Relaxed structures from a DFT study of the Cu vacancy on Al-terminated θ-CuAl2(211)

They can include metastable forms and reference structures, such as a clean host or a free molecule. Learned potentials proposed many of the starting structures, and made any amorphous part.

A slab (Al64Cu27), relaxed in r2SCAN with the first 32 atoms held:
91
Lattice="11.0825 -7.5683 0 8.4187 7.5683 0 0 0 23" pbc="T T F"
Cu 5.617 -3.674 6.5
Cu 10.492 -3.674 6.5
Cu 15.367 -3.674 6.5
Cu 9.16 3.895 6.5
Al 1.842 0.424 6.713
Al 6.718 0.424 6.713
Al 11.593 0.424 6.713
Al 16.468 0.424 6.713
Al 4.36 -1.512 7.033
Al 9.235 -1.512 7.033
Al 14.111 -1.512 7.033
Al 7.904 6.056 7.033
Al 8.054 -4.106 7.138
Al 12.93 -4.106 7.138
Al 6.722 3.463 7.138
Al 11.598 3.463 7.138
Al 10.572 -6.042 7.459
Al 4.365 1.526 7.459
Al 9.24 1.526 7.459
Al 14.115 1.526 7.459
Cu 6.798 -1.944 7.671
Cu 11.673 -1.944 7.671
Cu 16.548 -1.944 7.671
Cu 10.341 5.624 7.671
Cu 3.104 -0.215 8.843
Cu 7.979 -0.215 8.843
Cu 12.854 -0.215 8.843
Cu 17.73 -0.215 8.843
Al 5.537 -3.685 9.055
Al 10.412 -3.685 9.055
Al 15.287 -3.685 9.055
Al 9.08 3.884 9.055
Al 12.952 -5.642 9.333
Al 6.758 1.93 9.345
Al 11.631 1.938 9.348
Al 16.478 1.926 9.349
Al 5.556 -0.616 9.432
Al 10.432 -0.622 9.443
Al 9.096 6.951 9.435
Al 15.297 -0.625 9.451
Al 8.063 -2.585 9.738
Al 6.732 4.985 9.739
Al 11.618 4.978 9.719
Al 12.942 -2.571 9.76
Cu 10.527 -6.05 9.977
Cu 4.338 1.511 9.973
Cu 9.212 1.502 9.993
Cu 14.047 1.509 10.018
Cu 11.719 -4.312 11.142
Cu 10.403 3.238 11.137
Cu 6.807 -4.329 11.166
Cu 5.509 3.229 11.173
Al 3.046 -0.211 11.345
Al 7.929 -0.221 11.358
Al 12.768 -0.217 11.391
Al 17.705 -0.225 11.357
Al 9.257 -4.663 11.616
Al 14.125 -4.711 11.594
Al 5.563 -2.176 11.569
Al 15.344 -2.166 11.595
Al 10.471 -2.145 11.594
Al 7.95 2.899 11.625
Al 9.139 5.422 11.575
Al 12.779 2.771 11.787
Al 15.359 0.9 12.127
Al 11.754 -6.652 12.155
Al 5.559 0.893 12.169
Al 10.422 0.924 12.218
Cu 11.589 5.017 12.22
Cu 8.028 -2.555 12.265
Cu 12.95 -2.553 12.341
Cu 6.718 5.009 12.258
Cu 4.316 -0.808 13.524
Cu 7.908 6.793 13.541
Cu 9.165 -0.798 13.566
Al 7.051 -4.413 13.732
Al 11.908 -4.434 13.724
Al 10.597 3.2 13.742
Al 9.242 -6.2 13.805
Al 14.044 -0.768 13.818
Al 2.961 1.282 13.784
Al 7.97 1.364 13.829
Al 5.86 3.109 13.754
Al 1.877 -1.224 13.907
Al 16.593 -1.175 13.899
Al 6.718 -1.124 13.87
Al 11.511 -1.133 13.93
Al 14.487 -3.569 14.078
Al 9.531 -3.311 14.111
Al 8.241 4.335 14.118
Al 13.087 4.317 14.136

A slab (Al64Cu27), relaxed in r2SCAN with the first 32 atoms held:
91
Lattice="11.0825 -7.5683 0 8.4187 7.5683 0 0 0 23" pbc="T T F"
Cu 5.617 -3.674 6.5
Cu 10.492 -3.674 6.5
Cu 15.367 -3.674 6.5
Cu 9.16 3.895 6.5
Al 1.842 0.424 6.713
Al 6.718 0.424 6.713
Al 11.593 0.424 6.713
Al 16.468 0.424 6.713
Al 4.36 -1.512 7.033
Al 9.235 -1.512 7.033
Al 14.111 -1.512 7.033
Al 7.904 6.056 7.033
Al 8.054 -4.106 7.138
Al 12.93 -4.106 7.138
Al 6.722 3.463 7.138
Al 11.598 3.463 7.138
Al 10.572 -6.042 7.459
Al 4.365 1.526 7.459
Al 9.24 1.526 7.459
Al 14.115 1.526 7.459
Cu 6.798 -1.944 7.671
Cu 11.673 -1.944 7.671
Cu 16.548 -1.944 7.671
Cu 10.341 5.624 7.671
Cu 3.104 -0.215 8.843
Cu 7.979 -0.215 8.843
Cu 12.854 -0.215 8.843
Cu 17.73 -0.215 8.843
Al 5.537 -3.685 9.055
Al 10.412 -3.685 9.055
Al 15.287 -3.685 9.055
Al 9.08 3.884 9.055
Al 12.967 -5.621 9.349
Al 6.739 1.941 9.343
Al 11.61 1.937 9.338
Al 16.492 1.918 9.333
Al 5.552 -0.618 9.434
Al 10.422 -0.614 9.437
Al 9.096 6.957 9.437
Al 15.302 -0.648 9.453
Al 8.063 -2.595 9.736
Al 11.607 4.978 9.743
Al 12.945 -2.577 9.759
Al 6.729 4.988 9.762
Cu 10.541 -6.048 9.967
Cu 4.318 1.517 9.983
Cu 9.185 1.512 10.002
Cu 14.072 1.502 9.987
Cu 6.838 -4.338 11.151
Cu 11.728 -4.304 11.162
Cu 5.5 3.233 11.176
Cu 10.368 3.236 11.169
Al 7.971 -0.286 11.345
Al 3.074 -0.215 11.368
Al 12.817 -0.213 11.378
Al 17.717 -0.225 11.364
Al 9.269 -4.682 11.588
Al 14.137 -4.628 11.646
Al 5.584 -2.158 11.567
Al 15.357 -2.172 11.613
Al 10.465 -2.146 11.56
Al 7.918 2.9 11.632
Al 12.799 2.895 11.603
Al 9.125 5.435 11.586
Al 11.796 -6.639 12.138
Al 5.604 0.828 12.094
Al 10.429 0.885 12.212
Al 15.318 0.918 12.168
Cu 8.031 -2.599 12.282
Cu 12.953 -2.51 12.321
Cu 6.689 4.995 12.34
Cu 11.562 4.994 12.286
Cu 9.198 -0.875 13.549
Cu 4.367 -0.849 13.517
Cu 7.96 6.796 13.533
Al 12.148 -4.433 13.726
Al 5.885 2.987 13.717
Al 9.373 -6.159 13.803
Al 7.101 -4.469 13.752
Al 14.103 -0.934 13.828
Al 8.067 1.315 13.806
Al 3.262 1.384 13.826
Al 12.733 1.384 13.819
Al 10.609 3.119 13.767
Al 11.528 -1.263 13.948
Al 1.921 -1.05 13.87
Al 6.752 -1.132 13.874
Al 16.644 -1.018 13.884
Al 9.627 -3.389 14.061
Al 13.13 4.231 14.088
Al 8.279 4.327 14.13

A slab (Al64Cu27), relaxed in r2SCAN with the first 32 atoms held:
91
Lattice="11.0825 -7.5683 0 8.4187 7.5683 0 0 0 23" pbc="T T F"
Cu 5.617 -3.674 6.5
Cu 10.492 -3.674 6.5
Cu 15.367 -3.674 6.5
Cu 9.16 3.895 6.5
Al 1.842 0.424 6.713
Al 6.718 0.424 6.713
Al 11.593 0.424 6.713
Al 16.468 0.424 6.713
Al 4.36 -1.512 7.033
Al 9.235 -1.512 7.033
Al 14.111 -1.512 7.033
Al 7.904 6.056 7.033
Al 8.054 -4.106 7.138
Al 12.93 -4.106 7.138
Al 6.722 3.463 7.138
Al 11.598 3.463 7.138
Al 10.572 -6.042 7.459
Al 4.365 1.526 7.459
Al 9.24 1.526 7.459
Al 14.115 1.526 7.459
Cu 6.798 -1.944 7.671
Cu 11.673 -1.944 7.671
Cu 16.548 -1.944 7.671
Cu 10.341 5.624 7.671
Cu 3.104 -0.215 8.843
Cu 7.979 -0.215 8.843
Cu 12.854 -0.215 8.843
Cu 17.73 -0.215 8.843
Al 5.537 -3.685 9.055
Al 10.412 -3.685 9.055
Al 15.287 -3.685 9.055
Al 9.08 3.884 9.055
Al 12.937 -5.638 9.335
Al 6.748 1.927 9.348
Al 16.489 1.925 9.337
Al 5.553 -0.616 9.434
Al 10.427 -0.632 9.448
Al 15.3 -0.611 9.412
Al 11.623 1.918 9.351
Al 9.093 6.959 9.423
Al 8.068 -2.592 9.743
Al 6.73 4.982 9.732
Al 11.614 4.993 9.737
Al 12.936 -2.578 9.759
Cu 10.529 -6.053 9.992
Cu 4.322 1.518 9.982
Cu 9.2 1.506 9.992
Cu 14.066 1.499 9.997
Cu 6.831 -4.335 11.134
Cu 10.392 3.25 11.133
Cu 11.69 -4.317 11.184
Cu 5.504 3.232 11.177
Al 7.93 -0.254 11.354
Al 3.028 -0.197 11.358
Al 12.805 -0.229 11.385
Al 17.644 -0.22 11.364
Al 15.329 -2.135 11.544
Al 9.234 -4.719 11.634
Al 14.112 -4.652 11.583
Al 5.568 -2.153 11.577
Al 10.453 -2.157 11.605
Al 7.949 2.885 11.635
Al 12.808 2.903 11.637
Al 9.132 5.43 11.558
Al 5.571 0.877 12.146
Al 11.744 -6.627 12.204
Al 10.406 0.907 12.184
Al 15.205 0.86 12.213
Cu 6.734 4.998 12.246
Cu 8.009 -2.592 12.288
Cu 12.948 -2.513 12.307
Cu 11.562 5.032 12.265
Cu 9.209 -0.871 13.536
Cu 4.314 -0.785 13.54
Cu 7.844 6.782 13.526
Al 6.973 -4.455 13.716
Al 5.893 3.076 13.748
Al 10.605 3.151 13.727
Al 12.031 -4.342 13.764
Al 11.668 -1.059 13.849
Al 7.997 1.316 13.814
Al 17.451 1.261 13.824
Al 3.056 1.382 13.795
Al 12.737 1.362 13.848
Al 16.437 -1.242 13.862
Al 1.843 -1.082 13.861
Al 6.726 -1.116 13.864
Al 14.568 -3.33 14.008
Al 9.555 -3.417 14.086
Al 8.27 4.326 14.108
Al 13.063 4.298 14.122

A slab (Al64Cu27), relaxed in r2SCAN with the first 32 atoms held:
91
Lattice="11.0825 -7.5683 0 8.4187 7.5683 0 0 0 23" pbc="T T F"
Cu 5.617 -3.674 6.5
Cu 10.492 -3.674 6.5
Cu 15.367 -3.674 6.5
Cu 9.16 3.895 6.5
Al 1.842 0.424 6.713
Al 6.718 0.424 6.713
Al 11.593 0.424 6.713
Al 16.468 0.424 6.713
Al 4.36 -1.512 7.033
Al 9.235 -1.512 7.033
Al 14.111 -1.512 7.033
Al 7.904 6.056 7.033
Al 8.054 -4.106 7.138
Al 12.93 -4.106 7.138
Al 6.722 3.463 7.138
Al 11.598 3.463 7.138
Al 10.572 -6.042 7.459
Al 4.365 1.526 7.459
Al 9.24 1.526 7.459
Al 14.115 1.526 7.459
Cu 6.798 -1.944 7.671
Cu 11.673 -1.944 7.671
Cu 16.548 -1.944 7.671
Cu 10.341 5.624 7.671
Cu 3.104 -0.215 8.843
Cu 7.979 -0.215 8.843
Cu 12.854 -0.215 8.843
Cu 17.73 -0.215 8.843
Al 5.537 -3.685 9.055
Al 10.412 -3.685 9.055
Al 15.287 -3.685 9.055
Al 9.08 3.884 9.055
Al 6.753 1.929 9.345
Al 11.608 1.907 9.338
Al 16.493 1.923 9.333
Al 12.951 -5.624 9.35
Al 5.551 -0.615 9.432
Al 15.301 -0.624 9.45
Al 9.094 6.962 9.435
Al 10.424 -0.677 9.495
Al 8.068 -2.58 9.742
Al 6.735 4.991 9.739
Al 11.608 4.98 9.731
Al 12.946 -2.563 9.769
Cu 10.543 -6.031 9.985
Cu 4.322 1.513 9.983
Cu 9.201 1.49 9.988
Cu 14.063 1.5 9.975
Cu 6.822 -4.326 11.12
Cu 5.531 3.229 11.148
Cu 10.375 3.226 11.139
Cu 11.711 -4.256 11.178
Al 3.024 -0.221 11.348
Al 17.711 -0.214 11.347
Al 7.87 -0.226 11.352
Al 12.779 -0.199 11.396
Al 14.14 -4.68 11.611
Al 9.253 -4.62 11.576
Al 5.54 -2.162 11.566
Al 15.365 -2.169 11.587
Al 7.943 2.891 11.631
Al 12.794 2.863 11.627
Al 9.112 5.423 11.567
Al 10.53 -2.052 11.815
Al 15.318 0.886 12.105
Al 11.756 -6.637 12.161
Al 5.508 0.915 12.201
Al 10.384 0.881 12.206
Cu 11.544 5.003 12.25
Cu 7.972 -2.566 12.287
Cu 12.989 -2.522 12.34
Cu 6.706 5.016 12.274
Cu 4.271 -0.811 13.541
Cu 9.091 -0.818 13.527
Cu 7.873 6.799 13.539
Al 6.967 -4.491 13.69
Al 11.9 -4.403 13.73
Al 5.788 3.143 13.748
Al 10.535 3.164 13.726
Al 9.229 -6.187 13.773
Al 2.956 1.31 13.793
Al 7.903 1.35 13.821
Al 1.834 -1.181 13.899
Al 6.661 -1.115 13.88
Al 16.524 -1.108 13.857
Al 13.918 -0.794 13.854
Al 12.646 1.483 13.917
Al 14.44 -3.496 14.119
Al 9.457 -3.418 14.108
Al 8.206 4.31 14.135
Al 13.056 4.298 14.106

A slab (Al64Cu27), relaxed in r2SCAN with the first 32 atoms held:
91
Lattice="11.0825 -7.5683 0 8.4187 7.5683 0 0 0 23" pbc="T T F"
Cu 5.617 -3.674 6.5
Cu 10.492 -3.674 6.5
Cu 15.367 -3.674 6.5
Cu 9.16 3.895 6.5
Al 1.842 0.424 6.713
Al 6.718 0.424 6.713
Al 11.593 0.424 6.713
Al 16.468 0.424 6.713
Al 4.36 -1.512 7.033
Al 9.235 -1.512 7.033
Al 14.111 -1.512 7.033
Al 7.904 6.056 7.033
Al 8.054 -4.106 7.138
Al 12.93 -4.106 7.138
Al 6.722 3.463 7.138
Al 11.598 3.463 7.138
Al 10.572 -6.042 7.459
Al 4.365 1.526 7.459
Al 9.24 1.526 7.459
Al 14.115 1.526 7.459
Cu 6.798 -1.944 7.671
Cu 11.673 -1.944 7.671
Cu 16.548 -1.944 7.671
Cu 10.341 5.624 7.671
Cu 3.104 -0.215 8.843
Cu 7.979 -0.215 8.843
Cu 12.854 -0.215 8.843
Cu 17.73 -0.215 8.843
Al 5.537 -3.685 9.055
Al 10.412 -3.685 9.055
Al 15.287 -3.685 9.055
Al 9.08 3.884 9.055
Al 6.742 1.929 9.343
Al 11.606 1.921 9.324
Al 12.936 -5.632 9.353
Al 5.553 -0.611 9.417
Al 10.422 -0.624 9.437
Al 15.297 -0.622 9.419
Al 16.515 1.936 9.357
Al 9.094 6.962 9.436
Al 8.072 -2.581 9.746
Al 11.61 4.984 9.733
Al 12.942 -2.576 9.781
Al 6.733 4.981 9.75
Cu 14.057 1.531 9.936
Cu 10.518 -6.052 10.015
Cu 4.325 1.514 9.985
Cu 9.197 1.51 9.981
Cu 6.847 -4.315 11.15
Cu 10.39 3.236 11.147
Cu 11.682 -4.307 11.201
Cu 5.504 3.235 11.168
Al 17.711 -0.259 11.376
Al 3.072 -0.23 11.351
Al 7.917 -0.234 11.355
Al 12.798 -0.203 11.375
Al 5.591 -2.132 11.543
Al 14.112 -4.668 11.613
Al 10.432 -2.173 11.565
Al 15.392 -2.149 11.59
Al 7.938 2.887 11.613
Al 12.813 2.9 11.577
Al 9.131 5.42 11.569
Al 9.245 -4.834 11.801
Al 15.289 0.895 11.934
Al 11.798 -6.657 12.177
Al 5.557 0.897 12.181
Al 10.399 0.914 12.184
Cu 8.03 -2.595 12.299
Cu 6.709 4.988 12.292
Cu 11.595 5.002 12.266
Cu 12.982 -2.488 12.363
Cu 4.333 -0.833 13.543
Cu 9.177 -0.806 13.535
Cu 7.907 6.73 13.486
Al 10.618 3.172 13.729
Al 7.194 -4.58 13.765
Al 11.972 -4.394 13.755
Al 11.575 -1.072 13.85
Al 14.336 -0.752 13.84
Al 3.033 1.317 13.802
Al 7.932 1.352 13.82
Al 12.684 1.431 13.822
Al 5.821 3.112 13.754
Al 1.865 -1.152 13.88
Al 6.737 -1.121 13.873
Al 16.976 0.545 13.93
Al 13.228 4.223 14.026
Al 14.486 -3.497 14.125
Al 9.618 -3.239 14.128
Al 8.251 4.269 14.11

A slab (Al64Cu27), relaxed in r2SCAN with the first 32 atoms held:
91
Lattice="11.0825 -7.5683 0 8.4187 7.5683 0 0 0 23" pbc="T T F"
Cu 5.617 -3.674 6.5
Cu 10.492 -3.674 6.5
Cu 15.367 -3.674 6.5
Cu 9.16 3.895 6.5
Al 1.842 0.424 6.713
Al 6.718 0.424 6.713
Al 11.593 0.424 6.713
Al 16.468 0.424 6.713
Al 4.36 -1.512 7.033
Al 9.235 -1.512 7.033
Al 14.111 -1.512 7.033
Al 7.904 6.056 7.033
Al 8.054 -4.106 7.138
Al 12.93 -4.106 7.138
Al 6.722 3.463 7.138
Al 11.598 3.463 7.138
Al 10.572 -6.042 7.459
Al 4.365 1.526 7.459
Al 9.24 1.526 7.459
Al 14.115 1.526 7.459
Cu 6.798 -1.944 7.671
Cu 11.673 -1.944 7.671
Cu 16.548 -1.944 7.671
Cu 10.341 5.624 7.671
Cu 3.104 -0.215 8.843
Cu 7.979 -0.215 8.843
Cu 12.854 -0.215 8.843
Cu 17.73 -0.215 8.843
Al 5.537 -3.685 9.055
Al 10.412 -3.685 9.055
Al 15.287 -3.685 9.055
Al 9.08 3.884 9.055
Al 12.95 -5.645 9.333
Al 11.629 1.929 9.345
Al 16.484 1.907 9.338
Al 5.551 -0.606 9.435
Al 10.426 -0.615 9.432
Al 6.744 1.944 9.35
Al 9.094 6.944 9.45
Al 15.299 -0.678 9.495
Al 8.065 -2.588 9.731
Al 12.943 -2.58 9.742
Al 11.611 4.991 9.74
Al 6.739 5.005 9.769
Cu 10.52 -6.069 9.975
Cu 4.335 1.537 9.985
Cu 9.198 1.513 9.983
Cu 14.077 1.49 9.988
Cu 6.831 -4.343 11.139
Cu 11.697 -4.326 11.12
Cu 10.406 3.229 11.148
Cu 5.504 3.312 11.177
Al 3.086 -0.214 11.347
Al 7.9 -0.221 11.348
Al 12.746 -0.227 11.352
Al 17.655 -0.198 11.396
Al 9.251 -4.705 11.627
Al 14.129 -4.619 11.576
Al 10.416 -2.162 11.566
Al 5.57 -2.145 11.567
Al 7.933 2.888 11.611
Al 12.818 2.891 11.631
Al 9.158 5.399 11.587
Al 15.406 -2.051 11.815
Al 11.776 -6.682 12.105
Cu 8.002 -2.566 12.25
Al 5.55 0.931 12.161
Al 10.383 0.915 12.2
Al 15.26 0.881 12.207
Cu 12.848 -2.567 12.286
Cu 6.782 5.046 12.34
Cu 11.581 5.017 12.275
Cu 4.331 -0.769 13.539
Cu 9.147 -0.812 13.541
Cu 13.967 -0.819 13.527
Al 11.843 -4.49 13.69
Al 6.992 -4.404 13.727
Al 10.664 3.143 13.748
Al 5.693 3.165 13.73
Al 7.833 1.31 13.793
Al 12.78 1.35 13.821
Al 3.024 1.382 13.773
Al 9.103 -6.085 13.918
Al 6.71 -1.18 13.899
Al 1.899 -1.107 13.857
Al 11.537 -1.116 13.88
Al 7.712 6.775 13.854
Al 14.333 -3.418 14.108
Al 9.514 -3.271 14.106
Al 8.233 4.072 14.119
Al 13.082 4.311 14.135

A slab (Al64Cu27), relaxed in r2SCAN with the first 32 atoms held:
91
Lattice="11.0825 -7.5683 0 8.4187 7.5683 0 0 0 23" pbc="T T F"
Cu 5.617 -3.674 6.5
Cu 10.492 -3.674 6.5
Cu 15.367 -3.674 6.5
Cu 9.16 3.895 6.5
Al 1.842 0.424 6.713
Al 6.718 0.424 6.713
Al 11.593 0.424 6.713
Al 16.468 0.424 6.713
Al 4.36 -1.512 7.033
Al 9.235 -1.512 7.033
Al 14.111 -1.512 7.033
Al 7.904 6.056 7.033
Al 8.054 -4.106 7.138
Al 12.93 -4.106 7.138
Al 6.722 3.463 7.138
Al 11.598 3.463 7.138
Al 10.572 -6.042 7.459
Al 4.365 1.526 7.459
Al 9.24 1.526 7.459
Al 14.115 1.526 7.459
Cu 6.798 -1.944 7.671
Cu 11.673 -1.944 7.671
Cu 16.548 -1.944 7.671
Cu 10.341 5.624 7.671
Cu 3.104 -0.215 8.843
Cu 7.979 -0.215 8.843
Cu 12.854 -0.215 8.843
Cu 17.73 -0.215 8.843
Al 5.537 -3.685 9.055
Al 10.412 -3.685 9.055
Al 15.287 -3.685 9.055
Al 9.08 3.884 9.055
Al 12.938 -5.638 9.333
Al 16.488 1.922 9.335
Al 5.553 -0.616 9.438
Al 10.428 -0.626 9.438
Al 15.299 -0.618 9.404
Al 6.75 1.939 9.355
Al 11.63 1.926 9.357
Al 9.093 6.949 9.445
Al 8.068 -2.597 9.732
Al 11.612 4.992 9.738
Al 12.934 -2.577 9.755
Al 6.728 4.993 9.771
Cu 10.522 -6.059 9.986
Cu 4.327 1.527 9.976
Cu 9.203 1.504 9.991
Cu 14.065 1.492 10
Cu 6.838 -4.347 11.127
Cu 10.406 3.237 11.137
Cu 11.683 -4.318 11.169
Cu 5.51 3.261 11.19
Al 7.931 -0.261 11.343
Al 3.046 -0.188 11.357
Al 12.743 -0.228 11.37
Al 17.627 -0.194 11.371
Al 14.113 -4.629 11.567
Al 5.567 -2.158 11.586
Al 10.44 -2.172 11.593
Al 15.339 -2.121 11.55
Al 7.944 2.873 11.639
Al 9.142 5.402 11.588
Al 9.243 -4.76 11.669
Al 12.826 2.894 11.679
Al 5.583 0.884 12.12
Al 11.759 -6.636 12.158
Al 10.378 0.897 12.193
Cu 8.015 -2.591 12.251
Cu 12.936 -2.503 12.295
Al 15.075 0.912 12.263
Cu 6.773 5.02 12.347
Cu 11.566 5.036 12.261
Cu 9.188 -0.891 13.535
Cu 16.307 -0.924 13.468
Cu 4.33 -0.738 13.536
Al 6.856 -4.324 13.699
Al 12.032 -4.348 13.735
Al 10.636 3.15 13.733
Al 7.937 1.254 13.795
Al 3.066 1.422 13.785
Al 5.835 3.05 13.761
Al 7.717 6.791 13.847
Al 6.718 -1.192 13.89
Al 1.902 -1.081 13.856
Al 11.634 -1.108 13.854
Al 12.659 1.317 13.864
Al 17.191 1.374 13.919
Al 14.605 -3.255 13.97
Al 9.54 -3.419 14.088
Al 8.261 4.095 14.15
Al 12.992 4.391 14.191
